Relaxed structures from a DFT study of Al on Ru's site at the prismatic ⟨a⟩ edge dislocation in Ru (P63/mmc)

They can include metastable forms and reference structures, such as a clean host or a free molecule. Learned potentials proposed many of the starting structures, and made any amorphous part.

The defect in the dipole's cell (AlRu647), relaxed in PBEsol with the first 430 atoms held:
648
Lattice="36.5623 0 0 1.2785 27.9945 0 0 0 8.4954" pbc="T T T"
Ru 24.765 1.202 0.001
Ru 27.54 1.221 0.001
Ru 21.99 1.262 0.001
Ru 30.333 1.317 0.001
Ru 19.19 1.385 0.001
Ru 33.139 1.44 0.001
Ru 16.396 1.511 0.001
Ru 13.59 1.647 0.001
Ru 35.95 1.571 0.001
Ru 10.767 1.772 0.001
Ru 26.142 3.534 0.001
Ru 20.654 3.629 0.001
Ru 23.401 3.554 0.001
Ru 28.887 3.576 0.001
Ru 17.89 3.741 0.001
Ru 31.65 3.666 0.001
Ru 34.426 3.784 0.001
Ru 0.657 3.914 0.001
Ru 15.121 3.865 0.001
Ru 12.313 3.998 0.001
Ru 3.474 4.056 0.001
Ru 9.509 4.143 0.001
Ru 6.395 4.243 0.001
Ru 22.066 5.915 0.001
Ru 24.777 5.869 0.001
Ru 27.488 5.876 0.001
Ru 30.207 5.932 0.001
Ru 19.352 6 0.001
Ru 32.933 6.026 0.001
Ru 16.627 6.112 0.001
Ru 35.669 6.143 0.001
Ru 13.882 6.231 0.001
Ru 1.887 6.271 0.001
Ru 4.671 6.44 0
Ru 8.126 6.424 0.002
Ru 11.076 6.373 0.001
Ru 23.445 8.224 0.001
Ru 26.122 8.202 0.002
Ru 28.802 8.229 0.001
Ru 20.774 8.295 0.001
Ru 31.477 8.304 0.001
Ru 18.115 8.397 0.001
Ru 34.137 8.417 0.001
Ru 15.479 8.521 0.001
Ru 36.764 8.554 0.001
Ru 2.775 8.739 0.001
Ru 12.884 8.674 0.001
Ru 5.314 8.927 0
Ru 10.343 8.872 0.001
Ru 7.816 8.973 0
Ru 24.787 10.545 0.002
Ru 27.44 10.544 0.001
Ru 22.142 10.601 0.001
Ru 30.089 10.6 0.002
Ru 19.509 10.702 0.001
Ru 32.725 10.705 0.001
Ru 16.89 10.828 0.001
Ru 35.343 10.842 0.001
Ru 1.378 11.002 0.001
Ru 14.286 10.968 0.001
Ru 11.699 11.111 0
Ru 23.478 12.915 0.002
Ru 26.106 12.871 0.002
Ru 28.738 12.902 0.002
Ru 20.863 13.015 0.002
Ru 31.356 13.002 0.001
Ru 18.256 13.143 0.001
Ru 33.964 13.14 0.001
Ru 15.657 13.281 0.001
Ru 24.801 15.219 0.002
Ru 27.408 15.195 0.002
Ru 22.201 15.318 0.001
Ru 30.01 15.296 0.002
Ru 32.605 15.429 0.001
Ru 19.609 15.453 0.001
Ru 17.01 15.596 0.001
Ru 26.113 17.502 0.002
Ru 23.556 17.621 0.002
Ru 28.656 17.57 0.002
Ru 31.23 17.734 0.002
Ru 20.979 17.776 0.001
Ru 18.384 17.911 0.001
Ru 24.909 19.923 0.001
Ru 22.401 20.035 0.002
Ru 27.337 19.977 0.003
Ru 29.827 19.96 0.001
Ru 19.825 20.2 0.001
Ru 32.367 20.16 0.001
Ru 17.189 20.329 0.001
Ru 24.338 22.386 0.001
Ru 27.632 22.355 0.001
Ru 30.596 22.431 0.001
Ru 21.509 22.469 0.001
Ru 18.721 22.591 0.001
Ru 26.011 24.479 0.002
Ru 28.972 24.601 0.001
Ru 23.066 24.681 0.001
Ru 20.261 24.809 0.001
Ru 31.834 24.757 0.001
Ru 17.467 24.945 0.001
Ru 24.633 26.893 0.001
Ru 27.444 26.863 0.001
Ru 21.782 27.03 0.001
Ru 30.282 26.962 0.001
Ru 33.114 27.098 0.001
Ru 18.981 27.157 0.001
Ru 16.175 27.292 0.001
Ru 26.152 0.435 2.125
Ru 23.372 0.461 2.125
Ru 28.958 0.516 2.125
Ru 20.559 0.578 2.125
Ru 31.766 0.639 2.125
Ru 17.763 0.703 2.125
Ru 14.957 0.839 2.125
Ru 34.579 0.771 2.125
Ru 12.157 0.965 2.125
Ru 22.014 2.82 2.125
Ru 24.768 2.768 2.125
Ru 27.522 2.782 2.125
Ru 19.245 2.928 2.125
Ru 30.288 2.863 2.125
Ru 16.472 3.05 2.125
Ru 33.07 2.978 2.125
Ru 35.86 3.106 2.125
Ru 2.108 3.243 2.125
Ru 13.678 3.187 2.125
Ru 10.872 3.315 2.124
Ru 4.968 3.399 2.125
Ru 7.934 3.515 2.124
Ru 23.413 5.112 2.125
Ru 26.134 5.093 2.125
Ru 28.861 5.13 2.125
Ru 20.689 5.183 2.125
Ru 31.595 5.213 2.125
Ru 17.957 5.288 2.125
Ru 34.339 5.323 2.125
Ru 0.541 5.446 2.125
Ru 15.217 5.404 2.125
Ru 12.43 5.527 2.125
Ru 3.346 5.568 2.125
Ru 6.318 5.638 2.125
Ru 9.603 5.611 2.124
Ru 24.779 7.427 2.125
Ru 27.469 7.432 2.125
Ru 22.092 7.472 2.125
Ru 30.161 7.484 2.125
Ru 19.414 7.556 2.125
Ru 32.845 7.577 2.125
Ru 16.748 7.666 2.125
Ru 35.508 7.695 2.125
Ru 1.57 7.84 2.125
Ru 14.112 7.795 2.125
Ru 4.108 8.04 2.125
Ru 6.596 8.019 2.122
Ru 11.534 7.96 2.124
Ru 9.025 8.075 2.125
Ru 23.453 9.779 2.125
Ru 26.115 9.755 2.125
Ru 28.778 9.782 2.125
Ru 20.803 9.855 2.125
Ru 31.433 9.858 2.125
Ru 18.169 9.961 2.125
Ru 34.069 9.974 2.125
Ru 15.552 10.085 2.125
Ru 36.681 10.11 2.125
Ru 12.957 10.219 2.124
Ru 2.706 10.267 2.124
Ru 10.38 10.374 2.124
Ru 24.786 12.099 2.125
Ru 27.429 12.095 2.126
Ru 22.152 12.162 2.125
Ru 30.068 12.155 2.125
Ru 19.533 12.269 2.125
Ru 32.691 12.267 2.125
Ru 16.926 12.399 2.125
Ru 35.298 12.409 2.125
Ru 14.328 12.541 2.125
Ru 26.103 14.41 2.126
Ru 28.726 14.444 2.126
Ru 23.483 14.462 2.125
Ru 20.877 14.573 2.125
Ru 31.336 14.554 2.125
Ru 18.28 14.714 2.125
Ru 33.936 14.703 2.125
Ru 15.679 14.852 2.125
Ru 27.396 16.73 2.126
Ru 24.816 16.764 2.125
Ru 29.973 16.85 2.126
Ru 22.238 16.884 2.125
Ru 19.65 17.027 2.125
Ru 32.559 16.998 2.125
Ru 17.046 17.167 2.125
Ru 26.119 19.024 2.126
Ru 23.592 19.123 2.125
Ru 28.622 19.073 2.126
Ru 21.052 19.321 2.125
Ru 31.161 19.262 2.125
Ru 18.457 19.474 2.125
Ru 22.864 21.622 2.125
Ru 25.816 21.575 2.124
Ru 29.276 21.558 2.126
Ru 32.054 21.729 2.125
Ru 20.056 21.765 2.125
Ru 17.312 21.883 2.125
Ru 27.551 23.753 2.124
Ru 24.431 23.853 2.125
Ru 30.466 23.945 2.125
Ru 21.627 23.997 2.125
Ru 18.818 24.131 2.125
Ru 26.044 26.086 2.125
Ru 23.173 26.223 2.125
Ru 28.871 26.155 2.125
Ru 20.35 26.348 2.125
Ru 31.738 26.294 2.125
Ru 17.544 26.485 2.125
Ru 24.765 1.202 4.249
Ru 27.54 1.221 4.249
Ru 21.99 1.262 4.249
Ru 30.333 1.317 4.249
Ru 19.19 1.385 4.249
Ru 33.139 1.44 4.249
Ru 16.396 1.511 4.249
Ru 13.59 1.647 4.249
Ru 35.95 1.571 4.249
Ru 10.767 1.772 4.249
Ru 26.142 3.534 4.249
Ru 20.654 3.629 4.249
Ru 23.401 3.554 4.249
Ru 28.887 3.576 4.249
Ru 17.89 3.741 4.249
Ru 31.65 3.666 4.249
Ru 34.426 3.784 4.249
Ru 0.657 3.914 4.249
Ru 15.121 3.864 4.249
Ru 12.313 3.998 4.249
Ru 3.474 4.056 4.248
Ru 9.509 4.143 4.249
Ru 6.395 4.243 4.249
Ru 22.066 5.915 4.249
Ru 24.777 5.869 4.249
Ru 27.488 5.876 4.249
Ru 30.207 5.932 4.249
Ru 19.352 6 4.249
Ru 32.933 6.026 4.249
Ru 16.627 6.112 4.249
Ru 35.669 6.143 4.249
Ru 13.882 6.231 4.248
Ru 1.887 6.271 4.248
Ru 4.671 6.439 4.248
Ru 8.126 6.424 4.25
Ru 11.076 6.373 4.249
Ru 23.445 8.224 4.249
Ru 26.122 8.202 4.249
Ru 28.802 8.229 4.249
Ru 20.774 8.295 4.249
Ru 31.477 8.304 4.249
Ru 18.115 8.397 4.249
Ru 34.137 8.417 4.249
Ru 15.479 8.521 4.249
Ru 36.764 8.554 4.249
Ru 2.775 8.739 4.248
Ru 12.884 8.674 4.248
Ru 5.314 8.927 4.248
Ru 10.343 8.872 4.249
Ru 7.816 8.973 4.247
Ru 24.787 10.545 4.249
Ru 27.44 10.544 4.249
Ru 22.142 10.601 4.249
Ru 30.089 10.6 4.249
Ru 19.509 10.702 4.249
Ru 32.725 10.705 4.249
Ru 16.89 10.828 4.249
Ru 35.343 10.842 4.249
Ru 1.378 11.002 4.248
Ru 14.286 10.968 4.249
Ru 11.699 11.111 4.248
Ru 23.478 12.915 4.249
Ru 26.106 12.871 4.249
Ru 28.738 12.902 4.249
Ru 20.863 13.015 4.249
Ru 31.356 13.002 4.249
Ru 18.256 13.143 4.249
Ru 33.964 13.14 4.249
Ru 15.657 13.281 4.249
Ru 24.801 15.219 4.25
Ru 27.408 15.195 4.249
Ru 22.201 15.318 4.249
Ru 30.01 15.296 4.249
Ru 32.605 15.429 4.249
Ru 19.609 15.453 4.249
Ru 17.01 15.596 4.249
Ru 26.113 17.502 4.25
Ru 23.556 17.621 4.249
Ru 28.656 17.57 4.25
Ru 31.23 17.734 4.249
Ru 20.979 17.776 4.249
Ru 18.384 17.911 4.249
Ru 24.909 19.923 4.249
Ru 22.401 20.035 4.249
Ru 29.827 19.96 4.249
Ru 19.825 20.2 4.249
Ru 32.367 20.16 4.249
Ru 17.189 20.329 4.249
Ru 24.338 22.386 4.249
Ru 27.632 22.355 4.248
Ru 30.596 22.431 4.249
Ru 21.509 22.469 4.249
Ru 18.721 22.591 4.249
Ru 26.011 24.479 4.25
Ru 28.972 24.601 4.249
Ru 23.066 24.681 4.249
Ru 20.261 24.809 4.249
Ru 31.834 24.757 4.249
Ru 17.467 24.945 4.249
Ru 24.633 26.893 4.249
Ru 27.444 26.863 4.249
Ru 21.782 27.03 4.249
Ru 30.282 26.962 4.249
Ru 33.114 27.098 4.249
Ru 18.981 27.157 4.249
Ru 16.175 27.292 4.249
Ru 27.337 19.977 4.251
Ru 26.152 0.435 6.373
Ru 23.372 0.461 6.373
Ru 28.958 0.516 6.373
Ru 20.559 0.578 6.373
Ru 31.766 0.639 6.373
Ru 17.763 0.703 6.373
Ru 14.957 0.839 6.372
Ru 34.579 0.771 6.373
Ru 12.157 0.965 6.373
Ru 22.014 2.82 6.373
Ru 24.768 2.768 6.373
Ru 27.522 2.782 6.373
Ru 19.245 2.928 6.373
Ru 30.288 2.863 6.373
Ru 16.472 3.05 6.373
Ru 33.07 2.978 6.373
Ru 35.86 3.106 6.372
Ru 2.108 3.243 6.372
Ru 13.678 3.187 6.373
Ru 10.872 3.315 6.372
Ru 4.968 3.399 6.372
Ru 7.934 3.515 6.372
Ru 23.413 5.112 6.373
Ru 26.134 5.093 6.373
Ru 28.861 5.13 6.373
Ru 20.689 5.183 6.373
Ru 31.595 5.213 6.373
Ru 17.957 5.288 6.373
Ru 34.339 5.323 6.372
Ru 0.541 5.446 6.372
Ru 15.217 5.404 6.373
Ru 12.43 5.527 6.373
Ru 3.346 5.568 6.373
Ru 6.318 5.638 6.373
Ru 9.602 5.611 6.372
Ru 24.779 7.427 6.373
Ru 27.469 7.432 6.373
Ru 22.092 7.472 6.373
Ru 30.161 7.484 6.373
Ru 19.414 7.556 6.373
Ru 32.845 7.577 6.372
Ru 16.748 7.666 6.373
Ru 35.508 7.695 6.373
Ru 1.57 7.84 6.373
Ru 14.112 7.795 6.372
Ru 4.108 8.04 6.372
Ru 6.596 8.019 6.37
Ru 11.534 7.96 6.372
Ru 9.025 8.075 6.372
Ru 23.453 9.779 6.373
Ru 26.115 9.755 6.373
Ru 28.778 9.782 6.373
Ru 20.803 9.855 6.373
Ru 31.433 9.858 6.373
Ru 18.169 9.961 6.373
Ru 34.069 9.974 6.373
Ru 15.552 10.085 6.372
Ru 36.681 10.11 6.372
Ru 12.957 10.219 6.372
Ru 2.706 10.267 6.372
Ru 10.38 10.374 6.372
Ru 24.786 12.099 6.373
Ru 27.429 12.095 6.373
Ru 22.152 12.162 6.373
Ru 30.068 12.155 6.373
Ru 19.533 12.269 6.373
Ru 32.691 12.267 6.373
Ru 16.926 12.399 6.372
Ru 35.298 12.409 6.372
Ru 14.328 12.541 6.372
Ru 26.103 14.41 6.373
Ru 28.726 14.444 6.373
Ru 23.483 14.462 6.373
Ru 20.877 14.573 6.373
Ru 31.336 14.554 6.373
Ru 18.28 14.714 6.372
Ru 33.936 14.703 6.373
Ru 15.679 14.852 6.372
Ru 27.396 16.73 6.373
Ru 24.816 16.764 6.373
Ru 29.973 16.85 6.373
Ru 22.238 16.884 6.373
Ru 19.65 17.027 6.373
Ru 32.559 16.998 6.373
Ru 17.046 17.167 6.372
Ru 26.119 19.024 6.374
Ru 23.592 19.123 6.373
Ru 28.622 19.073 6.373
Ru 21.052 19.321 6.373
Ru 31.161 19.262 6.373
Ru 18.457 19.474 6.373
Ru 22.864 21.622 6.372
Ru 25.816 21.575 6.371
Ru 29.276 21.558 6.373
Ru 32.054 21.729 6.372
Ru 20.056 21.765 6.373
Ru 17.312 21.883 6.372
Ru 27.551 23.753 6.372
Ru 24.431 23.853 6.372
Ru 30.466 23.945 6.373
Ru 21.627 23.997 6.372
Ru 18.818 24.131 6.372
Ru 26.044 26.086 6.373
Ru 23.173 26.223 6.373
Ru 28.871 26.155 6.373
Ru 20.35 26.348 6.372
Ru 31.738 26.294 6.373
Ru 17.544 26.485 6.372
Ru 2.202 1.706 0.001
Ru 5.069 1.844 0.001
Ru 7.898 1.909 0.001
Ru 3.964 11.149 0
Ru 9.12 11.231 0.001
Ru 6.54 11.267 0
Ru 36.562 13.296 0.001
Ru 2.599 13.444 0.001
Ru 13.059 13.421 0.001
Ru 10.454 13.533 0.001
Ru 5.21 13.552 0.001
Ru 7.834 13.585 0.001
Ru 35.2 15.59 0.001
Ru 1.245 15.73 0.001
Ru 14.404 15.725 0.001
Ru 3.867 15.84 0.002
Ru 11.785 15.832 0.001
Ru 6.507 15.903 0.002
Ru 9.152 15.894 0.001
Ru 33.816 17.889 0.001
Ru 15.768 18.034 0.001
Ru 36.429 18.024 0.002
Ru 2.502 18.138 0.002
Ru 13.134 18.14 0.001
Ru 5.156 18.204 0.002
Ru 7.823 18.23 0.003
Ru 10.485 18.215 0.002
Ru 34.99 20.303 0.002
Ru 1.089 20.422 0.003
Ru 14.525 20.438 0.002
Ru 3.766 20.515 0.003
Ru 11.848 20.523 0.002
Ru 6.467 20.565 0.003
Ru 9.168 20.571 0.002
Ru 33.399 22.553 0.002
Ru 15.982 22.707 0.001
Ru 36.159 22.677 0.002
Ru 2.346 22.784 0.003
Ru 13.251 22.812 0.002
Ru 5.066 22.874 0.003
Ru 7.814 22.911 0.003
Ru 10.523 22.881 0.002
Ru 34.641 24.894 0.002
Ru 37.43 25.021 0.002
Ru 3.648 25.138 0.003
Ru 14.694 25.067 0.002
Ru 6.416 25.216 0.003
Ru 9.173 25.231 0.003
Ru 11.926 25.176 0.002
Ru 35.924 27.228 0.002
Ru 2.172 27.361 0.002
Ru 13.38 27.417 0.002
Ru 4.981 27.483 0.002
Ru 10.568 27.535 0.002
Ru 7.787 27.562 0.002
Ru 0.827 0.901 2.126
Ru 3.659 1.038 2.125
Ru 6.497 1.135 2.125
Ru 9.308 1.101 2.126
Ru 5.28 10.429 2.124
Ru 7.823 10.495 2.124
Ru 1.331 12.57 2.125
Ru 3.926 12.704 2.125
Ru 11.735 12.678 2.125
Ru 6.529 12.802 2.125
Ru 9.135 12.777 2.124
Ru 36.533 14.858 2.125
Ru 2.579 14.995 2.126
Ru 13.073 14.979 2.124
Ru 5.197 15.094 2.123
Ru 7.83 15.124 2.123
Ru 10.458 15.079 2.126
Ru 35.155 17.156 2.125
Ru 1.209 17.292 2.126
Ru 14.428 17.292 2.124
Ru 3.845 17.394 2.125
Ru 9.15 17.447 2.124
Ru 11.796 17.393 2.126
Ru 6.496 17.454 2.122
Ru 33.735 19.445 2.126
Ru 15.822 19.598 2.125
Ru 36.361 19.582 2.127
Ru 2.456 19.693 2.125
Ru 13.164 19.7 2.127
Ru 5.133 19.767 2.099
Ru 7.815 19.793 2.097
Ru 10.495 19.771 2.125
Ru 34.833 21.855 2.126
Ru 1.004 21.973 2.125
Ru 14.586 21.994 2.125
Ru 3.732 22.062 2.123
Ru 6.449 22.124 2.097
Ru 9.158 22.123 2.122
Ru 11.873 22.08 2.124
Ru 33.284 24.086 2.126
Ru 36.074 24.215 2.126
Ru 2.288 24.332 2.125
Ru 16.049 24.254 2.125
Ru 5.048 24.424 2.125
Ru 10.538 24.442 2.125
Ru 13.286 24.366 2.126
Ru 7.799 24.466 2.125
Ru 34.553 26.428 2.125
Ru 14.749 26.61 2.125
Ru 37.364 26.558 2.126
Ru 3.604 26.682 2.128
Ru 11.949 26.732 2.126
Ru 6.399 26.777 2.127
Ru 9.175 26.794 2.127
Ru 2.204 1.705 4.249
Ru 5.069 1.843 4.249
Ru 7.896 1.908 4.249
Ru 3.964 11.151 4.248
Ru 9.12 11.232 4.248
Ru 6.541 11.268 4.248
Ru 36.563 13.298 4.249
Ru 2.6 13.444 4.249
Ru 13.059 13.423 4.248
Ru 10.453 13.533 4.249
Ru 5.209 13.552 4.248
Ru 7.835 13.585 4.248
Ru 35.2 15.59 4.249
Ru 1.244 15.729 4.249
Ru 14.403 15.726 4.249
Ru 11.785 15.831 4.249
Ru 3.874 15.856 4.25
Ru 6.507 15.901 4.249
Ru 9.145 15.91 4.249
Ru 33.818 17.889 4.249
Ru 15.767 18.034 4.249
Ru 36.428 18.023 4.25
Ru 2.503 18.14 4.25
Ru 13.135 18.138 4.249
Ru 7.822 18.221 4.249
Ru 10.483 18.217 4.249
Ru 34.991 20.303 4.25
Ru 14.523 20.438 4.249
Ru 11.831 20.523 4.25
Al 6.469 20.574 4.25
Ru 33.401 22.553 4.249
Ru 15.98 22.707 4.249
Ru 36.158 22.676 4.25
Ru 13.253 22.811 4.249
Ru 34.643 24.894 4.249
Ru 37.427 25.022 4.25
Ru 14.692 25.067 4.249
Ru 11.927 25.176 4.25
Ru 35.925 27.228 4.249
Ru 2.173 27.359 4.25
Ru 13.378 27.417 4.249
Ru 4.982 27.485 4.25
Ru 10.568 27.533 4.249
Ru 7.786 27.564 4.25
Ru 5.156 18.194 4.25
Ru 1.105 20.421 4.25
Ru 3.757 20.518 4.251
Ru 9.175 20.575 4.25
Ru 2.345 22.786 4.251
Ru 5.056 22.877 4.251
Ru 7.824 22.915 4.251
Ru 10.523 22.883 4.25
Ru 3.66 25.127 4.25
Ru 6.416 25.211 4.25
Ru 9.161 25.218 4.25
Ru 0.827 0.901 6.373
Ru 3.659 1.037 6.374
Ru 6.497 1.135 6.374
Ru 9.307 1.101 6.373
Ru 5.28 10.429 6.372
Ru 7.823 10.495 6.372
Ru 1.331 12.57 6.372
Ru 3.926 12.704 6.372
Ru 11.735 12.678 6.372
Ru 6.529 12.802 6.372
Ru 9.135 12.777 6.372
Ru 36.533 14.858 6.373
Ru 2.579 14.994 6.371
Ru 13.074 14.979 6.373
Ru 5.198 15.094 6.374
Ru 7.83 15.124 6.374
Ru 10.457 15.079 6.371
Ru 35.155 17.156 6.374
Ru 1.21 17.292 6.373
Ru 14.428 17.292 6.373
Ru 3.846 17.394 6.375
Ru 9.15 17.447 6.374
Ru 11.796 17.393 6.372
Ru 6.496 17.454 6.377
Ru 33.735 19.445 6.373
Ru 15.822 19.598 6.373
Ru 36.361 19.582 6.372
Ru 2.457 19.693 6.375
Ru 13.164 19.7 6.371
Ru 5.134 19.765 6.403
Ru 7.816 19.792 6.402
Ru 10.495 19.77 6.375
Ru 34.833 21.855 6.374
Ru 1.004 21.972 6.375
Ru 14.585 21.994 6.373
Ru 3.732 22.062 6.379
Ru 6.45 22.123 6.404
Ru 9.158 22.123 6.379
Ru 11.873 22.081 6.375
Ru 33.284 24.086 6.373
Ru 36.074 24.215 6.374
Ru 2.288 24.332 6.376
Ru 16.049 24.254 6.373
Ru 5.048 24.423 6.375
Ru 10.538 24.442 6.376
Ru 13.285 24.366 6.373
Ru 7.799 24.465 6.376
Ru 34.553 26.428 6.373
Ru 14.749 26.61 6.373
Ru 37.364 26.558 6.373
Ru 3.605 26.682 6.372
Ru 11.949 26.732 6.373
Ru 6.399 26.777 6.373
Ru 9.175 26.794 6.372

The defect in the perfect supercell (AlRu255), relaxed in PBEsol with the first 38 atoms held:
256
Lattice="21.528 0 0 10.764 18.6438 0 0 0 8.4954" pbc="T T T"
Ru 10.762 1.553 0
Ru 10.762 6.214 0
Ru 9.417 8.544 0
Ru 12.108 8.544 0
Ru 16.144 10.874 0
Ru 26.908 10.874 0
Ru 20.181 13.205 0
Ru 22.872 13.205 0
Ru 21.526 15.535 0
Ru 10.766 3.108 2.124
Ru 10.766 7.769 2.124
Ru 6.729 10.1 2.124
Ru 14.802 10.1 2.124
Ru 18.839 12.43 2.124
Ru 21.53 12.43 2.124
Ru 24.221 12.43 2.124
Ru 20.184 14.761 2.124
Ru 22.875 14.761 2.124
Ru 21.53 17.091 2.124
Ru 10.762 1.553 4.248
Ru 10.762 6.214 4.248
Ru 9.417 8.544 4.248
Ru 12.108 8.544 4.248
Ru 16.144 10.874 4.248
Ru 26.908 10.874 4.248
Ru 20.181 13.205 4.248
Ru 22.872 13.205 4.248
Ru 21.526 15.535 4.248
Ru 10.766 3.108 6.372
Ru 10.766 7.769 6.372
Ru 6.729 10.1 6.372
Ru 14.802 10.1 6.372
Ru 18.839 12.43 6.372
Ru 21.53 12.43 6.372
Ru 24.221 12.43 6.372
Ru 20.184 14.761 6.372
Ru 22.875 14.761 6.372
Ru 21.53 17.091 6.372
Ru 2.708 1.56 0.003
Ru 5.365 1.552 0.001
Ru 8.072 1.553 0.001
Ru 13.451 1.552 0.001
Ru 16.158 1.551 0.002
Ru 18.815 1.56 0.001
Al 21.528 1.553 0.002
Ru 4.034 3.883 0.001
Ru 6.728 3.883 0.001
Ru 9.415 3.883 0
Ru 12.109 3.883 0.001
Ru 14.796 3.882 0.001
Ru 17.489 3.882 0.002
Ru 20.164 3.896 0.001
Ru 22.887 3.895 0.003
Ru 5.381 6.216 0.001
Ru 8.071 6.213 0.001
Ru 13.454 6.213 0.001
Ru 16.143 6.215 0.001
Ru 18.843 6.202 0.001
Ru 21.526 6.212 0.002
Ru 24.208 6.202 0.001
Ru 6.725 8.543 0
Ru 14.799 8.543 0.001
Ru 17.489 8.545 0.001
Ru 20.181 8.546 0.001
Ru 22.871 8.546 0.001
Ru 25.563 8.545 0.001
Ru 8.071 10.876 0.001
Ru 10.762 10.875 0.001
Ru 13.452 10.876 0.001
Ru 18.836 10.873 0.001
Ru 21.526 10.874 0.001
Ru 24.216 10.873 0.001
Ru 9.415 13.203 0.001
Ru 12.109 13.204 0.001
Ru 14.799 13.204 0
Ru 17.489 13.206 0.001
Ru 25.563 13.206 0
Ru 28.253 13.203 0.001
Ru 10.761 15.536 0.002
Ru 13.447 15.549 0.001
Ru 16.146 15.535 0.001
Ru 18.834 15.535 0.001
Ru 24.217 15.535 0.001
Ru 26.906 15.534 0.001
Ru 29.605 15.549 0.002
Ru 12.11 17.846 0.001
Ru 30.941 17.844 0.001
Ru 14.798 17.867 0.002
Ru 17.491 17.865 0.001
Ru 20.178 17.866 0.001
Ru 22.873 17.866 0
Ru 25.56 17.864 0.001
Ru 28.253 17.866 0
Ru 4.042 0.778 2.127
Ru 6.731 0.779 2.123
Ru 9.42 0.778 2.124
Ru 12.112 0.778 2.124
Ru 14.8 0.779 2.124
Ru 17.49 0.778 2.127
Ru 2.692 3.108 2.129
Ru 5.385 3.11 2.126
Ru 8.075 3.108 2.124
Ru 13.457 3.108 2.125
Ru 16.147 3.108 2.127
Ru 18.842 3.107 2.13
Ru 4.04 5.439 2.127
Ru 6.729 5.439 2.124
Ru 9.421 5.439 2.124
Ru 12.111 5.439 2.124
Ru 14.802 5.439 2.125
Ru 17.492 5.439 2.127
Ru 20.182 5.441 2.127
Ru 22.877 5.442 2.127
Ru 5.384 7.769 2.124
Ru 8.075 7.769 2.124
Ru 13.457 7.769 2.124
Ru 16.148 7.769 2.124
Ru 18.837 7.77 2.123
Ru 21.53 7.771 2.124
Ru 24.223 7.77 2.124
Ru 9.421 10.1 2.124
Ru 12.111 10.1 2.124
Ru 17.493 10.098 2.124
Ru 20.184 10.1 2.125
Ru 22.876 10.1 2.125
Ru 25.566 10.099 2.124
Ru 8.075 12.431 2.125
Ru 10.766 12.43 2.125
Ru 13.457 12.431 2.124
Ru 16.147 12.431 2.124
Ru 26.912 12.431 2.124
Ru 9.42 14.76 2.127
Ru 12.111 14.76 2.127
Ru 14.802 14.759 2.123
Ru 17.494 14.76 2.125
Ru 25.565 14.76 2.125
Ru 28.257 14.758 2.124
Ru 10.766 17.095 2.13
Ru 13.457 17.089 2.127
Ru 16.15 17.09 2.124
Ru 18.839 17.091 2.125
Ru 24.22 17.091 2.125
Ru 26.91 17.09 2.125
Ru 29.601 17.088 2.127
Ru 1.35 0.777 2.153
Ru 20.181 0.776 2.153
Ru 21.53 3.111 2.153
Ru 2.7 1.556 4.249
Ru 5.382 1.553 4.248
Ru 8.073 1.552 4.248
Ru 13.45 1.552 4.248
Ru 16.142 1.552 4.249
Ru 18.825 1.554 4.248
Ru 21.526 1.553 4.25
Ru 4.033 3.882 4.249
Ru 6.727 3.884 4.249
Ru 9.417 3.883 4.248
Ru 12.107 3.883 4.248
Ru 14.797 3.883 4.249
Ru 17.491 3.882 4.249
Ru 22.88 3.891 4.25
Ru 5.381 6.214 4.249
Ru 8.072 6.214 4.248
Ru 13.453 6.214 4.248
Ru 16.143 6.214 4.248
Ru 18.834 6.216 4.249
Ru 21.526 6.216 4.249
Ru 24.219 6.215 4.248
Ru 6.726 8.544 4.248
Ru 14.798 8.544 4.248
Ru 17.489 8.546 4.248
Ru 20.181 8.545 4.249
Ru 22.872 8.545 4.249
Ru 25.564 8.546 4.248
Ru 8.071 10.874 4.248
Ru 10.762 10.874 4.248
Ru 13.453 10.874 4.248
Ru 18.835 10.875 4.248
Ru 21.526 10.875 4.248
Ru 24.217 10.874 4.248
Ru 9.416 13.203 4.248
Ru 12.108 13.204 4.248
Ru 14.8 13.203 4.248
Ru 17.49 13.205 4.248
Ru 25.562 13.204 4.248
Ru 28.252 13.202 4.248
Ru 10.762 15.537 4.249
Ru 13.454 15.534 4.249
Ru 16.145 15.535 4.249
Ru 18.835 15.535 4.248
Ru 24.217 15.535 4.248
Ru 26.907 15.535 4.248
Ru 29.598 15.533 4.249
Ru 14.801 17.865 4.249
Ru 17.49 17.866 4.249
Ru 20.181 17.866 4.248
Ru 22.871 17.866 4.248
Ru 25.562 17.866 4.248
Ru 28.251 17.864 4.249
Ru 30.94 17.857 4.249
Ru 20.174 3.891 4.25
Ru 12.111 17.856 4.25
Ru 1.35 0.777 6.345
Ru 20.181 0.776 6.348
Ru 21.53 3.111 6.345
Ru 4.042 0.778 6.371
Ru 6.731 0.779 6.374
Ru 9.419 0.778 6.372
Ru 12.112 0.778 6.372
Ru 14.801 0.779 6.374
Ru 17.49 0.778 6.372
Ru 2.69 3.107 6.369
Ru 5.385 3.109 6.372
Ru 8.075 3.108 6.372
Ru 13.457 3.108 6.372
Ru 16.147 3.108 6.371
Ru 18.841 3.106 6.369
Ru 4.04 5.44 6.371
Ru 6.73 5.439 6.372
Ru 9.421 5.439 6.372
Ru 12.111 5.439 6.372
Ru 14.803 5.439 6.373
Ru 17.492 5.439 6.371
Ru 20.183 5.441 6.372
Ru 22.878 5.443 6.371
Ru 5.384 7.769 6.372
Ru 8.075 7.769 6.372
Ru 13.457 7.769 6.372
Ru 16.148 7.769 6.373
Ru 18.837 7.77 6.374
Ru 21.53 7.771 6.373
Ru 24.223 7.77 6.374
Ru 9.421 10.1 6.372
Ru 12.111 10.1 6.372
Ru 17.493 10.098 6.372
Ru 20.184 10.101 6.372
Ru 22.875 10.101 6.372
Ru 25.566 10.099 6.372
Ru 8.075 12.431 6.372
Ru 10.766 12.431 6.373
Ru 13.457 12.431 6.372
Ru 16.147 12.431 6.372
Ru 26.913 12.431 6.372
Ru 9.42 14.76 6.371
Ru 12.111 14.76 6.371
Ru 14.802 14.759 6.374
Ru 17.494 14.76 6.372
Ru 25.566 14.761 6.372
Ru 28.257 14.759 6.374
Ru 10.765 17.094 6.369
Ru 13.458 17.09 6.372
Ru 16.149 17.09 6.373
Ru 18.84 17.091 6.372
Ru 24.22 17.091 6.372
Ru 26.909 17.09 6.374
Ru 29.601 17.089 6.372
